Relaxed crystal structures

Mg2HgZnS4 (I-42m), relaxed in HSE06:
{"group": "I-42m", "cell": {"a": 5.692, "c": 11.192}, "sites": [["Mg", "4d", 0, 0.5, 0.25], ["Hg", "2a", 0, 0, 0], ["Zn", "2b", 0, 0, 0.5], ["S", "8i", 0.2344, 0.2344, 0.3739]]}

MgZn2S3 (Imm2), relaxed in HSE06:
{"group": "Imm2", "cell": {"a": 3.896, "b": 11.679, "c": 5.502}, "sites": [["Mg", "2a", 0, 0, 0], ["Zn", "4d", 0, 0.3317, 0.0012], ["S", "2b", 0, 0.5, 0.2362], ["S", "4d", 0, 0.1709, 0.258]]}
